Relaxed structures: P41212 TeO2(110) on R-3m Sb2Te3(0001)

2 cells of TeO2(110) on 6 of Sb2Te3(0001), with [001] along [10-10]; the film is strained by −2.4% and −4.9% in the plane and −0.5% along its normal. The learned potential PET-MAD placed the film on the substrate, for up to three pairs of terminations. DFT then relaxed up to 6 Å on each side of the interface, with the rest of the substrate held and the rest of the film rigid, and the same atoms of each slab alone.

The strained slab of P41212 TeO2(110) alone (96 O and 48 Te atoms), relaxed in r2SCAN+rVV10:
144
Lattice="0 7.4168 0 -12.8462 0 0 0 0 34.56" pbc="T T F"
O -6.453 1.464 6.749
O -0.029 1.464 6.749
Te -10.982 0.617 7.333
Te -4.559 0.618 7.333
Te -8.012 2.25 7.364
Te -1.589 2.25 7.364
O -8.88 0.589 7.537
O -2.457 0.589 7.538
O -10.832 2.115 8.448
O -4.408 2.116 8.449
O -11.447 6.703 8.522
O -5.024 6.704 8.523
O -7.506 2.527 9.167
O -1.083 2.527 9.168
O -8.28 5.393 9.261
O -1.857 5.393 9.261
O -12.234 4.468 9.904
O -5.81 4.468 9.905
O -9.781 3.553 10.384
O -3.358 3.553 10.384
Te -7.787 4.096 10.445
Te -1.365 4.096 10.445
Te -11.039 5.803 10.491
Te -4.615 5.803 10.492
Te -7.789 0.131 10.639
Te -1.366 0.13 10.639
Te -11.002 2.147 10.583
Te -4.579 2.147 10.583
O -9.835 0.67 10.681
O -3.412 0.67 10.682
O -12.279 7.107 11.112
O -5.856 7.107 11.111
O -7.551 1.53 11.903
O -1.128 1.53 11.903
O -8.271 6.168 11.878
O -1.848 6.168 11.878
O -11.403 5.143 12.501
O -4.98 5.143 12.501
O -10.634 2.351 12.641
O -4.211 2.351 12.642
O -6.583 3.347 13.499
O -0.16 3.347 13.499
O -9.033 4.302 13.513
O -2.61 4.302 13.513
Te -11.021 3.818 13.806
Te -4.598 3.818 13.806
Te -7.822 1.97 13.915
Te -1.399 1.97 13.915
Te -7.789 5.675 13.922
Te -1.366 5.675 13.922
Te -11.016 0.113 14.037
Te -4.593 0.113 14.037
O -6.579 0.596 14.324
O -0.156 0.596 14.324
O -9.033 7.048 14.343
O -2.61 7.048 14.343
O -10.59 1.499 15.258
O -4.167 1.499 15.258
O -11.448 6.149 15.261
O -5.025 6.149 15.261
O -7.383 2.439 15.939
O -0.96 2.439 15.939
O -8.222 5.206 15.943
O -1.799 5.206 15.943
O -9.795 3.347 16.858
O -3.372 3.347 16.858
O -12.245 4.302 16.872
O -5.822 4.302 16.872
Te -7.81 3.818 17.165
Te -1.386 3.818 17.165
Te -11.034 1.97 17.275
Te -4.611 1.97 17.275
Te -11.001 5.675 17.281
Te -4.578 5.675 17.281
Te -7.804 0.113 17.396
Te -1.381 0.113 17.396
O -9.79 0.596 17.683
O -3.367 0.596 17.683
O -12.244 7.048 17.702
O -5.821 7.048 17.702
O -7.378 1.499 18.617
O -0.955 1.499 18.617
O -8.236 6.149 18.62
O -1.813 6.149 18.62
O -10.594 2.439 19.298
O -4.171 2.439 19.298
O -11.433 5.206 19.302
O -5.01 5.206 19.302
O -6.583 3.347 20.217
O -0.16 3.347 20.217
O -9.033 4.302 20.231
O -2.61 4.302 20.231
Te -11.021 3.818 20.524
Te -4.598 3.818 20.524
Te -7.822 1.97 20.634
Te -1.399 1.97 20.634
Te -7.789 5.675 20.64
Te -1.366 5.675 20.64
Te -11.016 0.113 20.755
Te -4.593 0.113 20.755
O -6.579 0.596 21.042
O -0.156 0.596 21.042
O -9.033 7.048 21.061
O -2.61 7.048 21.061
O -11.413 6.06 21.924
O -4.99 6.06 21.924
O -10.624 1.433 22.061
O -4.2 1.433 22.061
O -7.314 2.461 22.668
O -0.891 2.461 22.668
O -8.052 5.238 22.651
O -1.629 5.238 22.651
O -9.739 3.389 23.4
O -3.316 3.389 23.4
Te -7.818 3.83 23.928
Te -1.394 3.83 23.928
O -12.192 4.378 23.885
O -5.769 4.378 23.885
Te -11.011 5.855 23.99
Te -4.588 5.855 23.99
Te -7.809 0.381 24.1
Te -1.386 0.381 24.1
Te -10.993 2.101 24.071
Te -4.57 2.101 24.071
O -12.233 7.269 24.204
O -5.81 7.269 24.204
O -9.781 0.758 24.647
O -3.358 0.758 24.647
O -7.312 1.714 25.264
O -0.889 1.714 25.264
O -8.12 6.242 25.398
O -1.696 6.242 25.398
O -10.497 3.028 26.003
O -4.074 3.028 26.003
O -11.18 5.837 26.131
O -4.757 5.837 26.131
O -6.722 4.262 26.975
O -0.299 4.262 26.975
Te -11.028 4.314 27.233
Te -4.605 4.314 27.233
Te -7.582 5.934 27.199
Te -1.159 5.934 27.199
O -9.147 5.139 27.84
O -2.724 5.139 27.84

The interface (96 O, 36 Sb and 102 Te atoms), relaxed in r2SCAN+rVV10:
234
Lattice="0 7.4168 0 -12.8462 0 0 0 0 67.2" pbc="T T F"
Te -12.841 0 7.523
Te -8.559 0 7.523
Te -4.277 0 7.523
Te -10.7 3.709 7.523
Te -6.418 3.709 7.523
Te -2.136 3.709 7.523
Sb -10.701 1.239 9.215
Sb -6.419 1.239 9.215
Sb -2.137 1.239 9.215
Sb -12.842 4.948 9.215
Sb -8.56 4.948 9.215
Sb -4.278 4.948 9.215
Te -12.844 2.474 11.187
Te -8.562 2.474 11.187
Te -4.28 2.474 11.187
Te -10.703 6.183 11.187
Te -6.421 6.183 11.187
Te -2.139 6.183 11.187
Sb -8.564 0 13.154
Sb -4.282 0 13.154
Sb 0 0 13.154
Sb -10.705 3.708 13.154
Sb -6.423 3.708 13.154
Sb -2.141 3.708 13.154
Te -10.705 1.236 14.855
Te -6.423 1.236 14.855
Te -2.141 1.236 14.855
Te -8.564 4.944 14.855
Te -4.282 4.944 14.855
Te 0 4.944 14.855
Te -8.564 2.472 17.884
Te -4.282 2.472 17.884
Te 0 2.472 17.884
Te -10.705 6.181 17.884
Te -6.423 6.181 17.884
Te -2.141 6.181 17.884
Sb -8.564 0 19.585
Sb -4.282 0 19.585
Sb 0 0 19.585
Sb -10.705 3.708 19.585
Sb -6.423 3.708 19.585
Sb -2.141 3.708 19.585
Te -10.705 1.236 21.559
Te -6.423 1.236 21.559
Te -2.141 1.236 21.559
Te -8.564 4.944 21.559
Te -4.282 4.944 21.559
Te 0 4.944 21.559
Sb -8.564 2.472 23.533
Sb -4.282 2.472 23.533
Sb 0 2.472 23.533
Sb -10.705 6.181 23.533
Sb -6.423 6.181 23.533
Sb -2.141 6.181 23.533
Te -8.564 0 25.234
Te -4.282 0 25.234
Te 0 0 25.234
Te -10.705 3.708 25.234
Te -6.423 3.708 25.234
Te -2.141 3.708 25.234
Te -10.705 1.236 28.263
Te -6.423 1.236 28.263
Te -2.141 1.236 28.263
Te -8.564 4.944 28.263
Te -4.282 4.944 28.263
Te 0 4.944 28.263
Sb -8.564 2.472 29.964
Sb -4.282 2.472 29.964
Sb 0 2.472 29.964
Sb -10.705 6.181 29.964
Sb -6.423 6.181 29.964
Sb -2.141 6.181 29.964
Te -6.428 3.72 31.939
Te -12.827 7.399 31.939
Te -4.307 7.411 31.919
Te -10.697 3.706 31.959
Te -2.146 3.709 31.954
Te -8.556 7.407 31.971
Sb -10.691 1.135 33.91
Sb -2.186 1.212 33.906
Sb -8.552 4.944 33.94
Sb -0.009 4.926 33.924
Sb -4.295 4.97 33.949
Sb -6.428 1.193 33.959
Te -0.048 2.398 35.535
Te -8.56 2.442 35.626
Te -4.242 2.492 35.586
Te -10.715 6.137 35.644
Te -2.151 6.16 35.645
Te -6.411 6.206 35.669
O -5.581 4.137 37.863
O -11.537 4.154 38.12
Te -10.478 1.031 38.92
Te -4.086 0.999 38.917
Te -6.813 3.306 38.874
Te -0.158 3.422 38.853
O -5.967 1.528 39.029
O -12.347 1.573 39.09
O -3.295 2.315 39.932
O -9.657 2.27 40.011
O -10.5 6.978 40.045
O -4.09 6.984 40.098
O -6.214 3.723 40.649
O -12.668 3.669 40.725
O -7.136 6.481 40.872
O -0.711 6.454 40.851
O -8.753 4.325 41.406
O -2.346 4.344 41.404
Te -6.858 5.057 41.991
Te -0.446 5.059 42.005
O -11.246 5.3 42.018
O -4.817 5.301 42.049
Te -9.961 3.06 42.095
Te -3.552 3.081 42.086
Te -10.045 6.735 42.12
Te -3.618 6.744 42.136
Te -6.801 1.185 42.214
Te -0.382 1.192 42.203
O -11.224 0.74 42.459
O -4.804 0.741 42.489
O -8.791 1.62 42.548
O -2.376 1.634 42.501
O -12.83 2.588 43.454
O -6.401 2.59 43.457
O -7.123 7.221 43.473
O -0.704 7.23 43.467
O -9.513 3.634 44.036
O -3.096 3.639 44.023
O -10.273 6.428 44.218
O -3.851 6.436 44.236
O -11.906 4.473 45.059
O -5.483 4.473 45.059
O -7.934 5.428 45.073
O -1.511 5.428 45.073
Te -9.921 4.944 45.366
Te -3.498 4.944 45.366
Te -6.723 3.095 45.475
Te -0.299 3.095 45.475
Te -6.69 6.801 45.482
Te -0.267 6.801 45.482
Te -9.916 1.239 45.597
Te -3.493 1.239 45.597
O -7.933 0.756 45.903
O -1.51 0.756 45.903
O -11.902 1.721 45.884
O -5.479 1.721 45.884
O -9.49 2.625 46.818
O -3.067 2.625 46.818
O -10.348 7.275 46.821
O -3.925 7.275 46.821
O -12.706 3.565 47.499
O -6.283 3.565 47.499
O -7.122 6.332 47.503
O -0.699 6.332 47.503
O -8.695 4.473 48.418
O -2.272 4.473 48.418
O -11.145 5.428 48.432
O -4.722 5.428 48.432
Te -6.71 4.944 48.725
Te -0.287 4.944 48.725
Te -9.934 3.095 48.835
Te -3.511 3.095 48.835
Te -9.901 6.801 48.842
Te -3.478 6.801 48.842
Te -6.705 1.239 48.956
Te -0.282 1.239 48.956
O -8.691 1.721 49.243
O -2.268 1.721 49.243
O -11.145 0.756 49.262
O -4.722 0.756 49.262
O -12.702 2.625 50.177
O -6.279 2.625 50.177
O -7.137 7.275 50.18
O -0.714 7.275 50.18
O -9.495 3.565 50.858
O -3.071 3.565 50.858
O -10.334 6.332 50.862
O -3.91 6.332 50.862
O -11.906 4.473 51.778
O -5.483 4.473 51.778
O -7.934 5.428 51.791
O -1.511 5.428 51.791
Te -9.921 4.944 52.085
Te -3.498 4.944 52.085
Te -6.723 3.095 52.194
Te -0.299 3.095 52.194
Te -6.69 6.801 52.201
Te -0.267 6.801 52.201
Te -9.916 1.239 52.315
Te -3.493 1.239 52.315
O -7.933 0.756 52.621
O -1.51 0.756 52.621
O -11.902 1.721 52.602
O -5.479 1.721 52.602
O -9.556 2.718 53.467
O -3.133 2.718 53.467
O -10.333 7.337 53.636
O -3.91 7.337 53.636
O -12.69 3.505 54.21
O -6.267 3.505 54.21
O -7.004 6.282 54.212
O -0.581 6.282 54.212
O -11.02 5.332 55.133
O -4.597 5.332 55.133
O -8.59 4.445 55.198
O -2.167 4.445 55.198
Te -6.59 4.891 55.482
Te -0.166 4.891 55.482
Te -9.782 3.028 55.581
Te -3.359 3.028 55.581
Te -9.829 6.774 55.584
Te -3.406 6.774 55.584
Te -6.515 1.341 55.676
Te -0.092 1.341 55.676
O -8.563 1.596 55.673
O -2.139 1.596 55.673
O -11.035 0.642 56.258
O -4.612 0.642 56.258
O -12.653 2.77 56.806
O -6.23 2.77 56.806
O -7.14 7.403 57.011
O -0.717 7.403 57.011
O -9.286 3.299 57.645
O -2.862 3.299 57.645
O -10.118 6.03 57.662
O -3.695 6.03 57.662
O -7.42 5.248 58.62
O -0.997 5.248 58.62
Te -9.315 4.781 58.771
Te -2.892 4.781 58.771
Te -6.78 7.117 58.884
Te -0.357 7.117 58.884
O -8.252 0.345 59.695
O -1.829 0.345 59.695

The strained slab of P41212 TeO2(110) alone (96 O and 48 Te atoms), relaxed in r2SCAN+rVV10:
144
Lattice="0 7.4168 0 -12.8462 0 0 0 0 35.84" pbc="T T F"
O -11.642 3.956 7.02
O -5.218 3.955 7.02
Te -6.634 3.313 7.901
Te -0.211 3.313 7.902
Te -10.476 1.035 8.007
Te -4.053 1.036 8.007
O -12.366 1.491 8.207
O -5.943 1.491 8.207
O -9.667 2.289 9.085
O -3.244 2.29 9.085
O -10.455 6.974 9.117
O -4.031 6.975 9.117
O -12.648 3.705 9.731
O -6.225 3.705 9.73
O -7.14 6.472 9.946
O -0.717 6.472 9.947
O -8.757 4.328 10.504
O -2.334 4.328 10.504
Te -6.857 5.05 11.063
Te -0.434 5.049 11.063
O -11.237 5.296 11.087
O -4.814 5.296 11.087
Te -9.965 3.059 11.182
Te -3.542 3.059 11.182
Te -10.034 6.729 11.199
Te -3.611 6.729 11.199
Te -6.806 1.181 11.293
Te -0.383 1.182 11.293
O -11.226 0.729 11.516
O -4.802 0.73 11.516
O -8.796 1.618 11.636
O -2.372 1.618 11.636
O -12.814 2.578 12.541
O -6.391 2.577 12.541
O -7.111 7.215 12.554
O -0.687 7.215 12.554
O -9.512 3.625 13.124
O -3.089 3.625 13.124
O -10.269 6.42 13.297
O -3.846 6.42 13.297
O -11.9 4.467 14.144
O -5.477 4.467 14.144
O -7.927 5.423 14.157
O -1.504 5.423 14.157
Te -9.915 4.939 14.451
Te -3.492 4.939 14.451
Te -6.716 3.09 14.56
Te -0.293 3.09 14.56
Te -6.683 6.796 14.567
Te -0.26 6.796 14.567
Te -9.91 1.233 14.681
Te -3.487 1.233 14.681
O -7.927 0.751 14.987
O -1.504 0.751 14.987
O -11.896 1.716 14.968
O -5.473 1.716 14.968
O -9.484 2.62 15.902
O -3.061 2.62 15.902
O -10.342 7.27 15.905
O -3.919 7.27 15.905
O -12.7 3.56 16.583
O -6.277 3.56 16.583
O -7.116 6.326 16.587
O -0.693 6.326 16.587
O -8.689 4.467 17.503
O -2.265 4.467 17.503
O -11.139 5.423 17.516
O -4.716 5.423 17.516
Te -6.704 4.939 17.81
Te -0.28 4.939 17.81
Te -9.928 3.09 17.919
Te -3.505 3.09 17.919
Te -9.895 6.796 17.926
Te -3.472 6.796 17.926
Te -6.698 1.233 18.04
Te -0.275 1.233 18.04
O -11.139 0.751 18.346
O -4.715 0.751 18.346
O -8.684 1.716 18.328
O -2.261 1.716 18.328
O -12.695 2.62 19.261
O -6.272 2.62 19.261
O -7.13 7.27 19.265
O -0.707 7.27 19.265
O -9.488 3.56 19.942
O -3.065 3.56 19.942
O -10.327 6.326 19.946
O -3.904 6.326 19.946
O -11.9 4.467 20.862
O -5.477 4.467 20.862
O -7.927 5.423 20.875
O -1.504 5.423 20.875
Te -9.915 4.939 21.169
Te -3.492 4.939 21.169
Te -6.716 3.09 21.278
Te -0.293 3.09 21.278
Te -6.683 6.796 21.285
Te -0.26 6.796 21.285
Te -9.91 1.233 21.399
Te -3.487 1.233 21.399
O -7.927 0.751 21.706
O -1.504 0.751 21.706
O -11.896 1.716 21.687
O -5.473 1.716 21.687
O -9.55 2.713 22.552
O -3.127 2.713 22.552
O -10.327 7.332 22.721
O -3.904 7.332 22.721
O -12.684 3.499 23.294
O -6.26 3.499 23.294
O -6.997 6.277 23.296
O -0.574 6.277 23.296
O -11.014 5.326 24.218
O -4.591 5.326 24.218
O -8.584 4.44 24.282
O -2.161 4.44 24.282
Te -6.583 4.886 24.566
Te -0.16 4.886 24.566
Te -9.776 3.022 24.666
Te -3.353 3.022 24.666
Te -9.823 6.768 24.668
Te -3.4 6.768 24.668
Te -6.509 1.336 24.761
Te -0.086 1.336 24.761
O -8.556 1.591 24.758
O -2.133 1.591 24.758
O -11.028 0.636 25.342
O -4.605 0.636 25.342
O -12.647 2.765 25.89
O -6.224 2.765 25.89
O -7.134 7.397 26.095
O -0.711 7.397 26.095
O -9.279 3.293 26.73
O -2.856 3.293 26.73
O -10.111 6.025 26.746
O -3.688 6.025 26.746
O -7.414 5.243 27.704
O -0.991 5.243 27.704
Te -9.309 4.776 27.855
Te -2.886 4.776 27.855
Te -6.774 7.112 27.968
Te -0.35 7.112 27.968
O -8.246 0.339 28.779
O -1.823 0.339 28.779
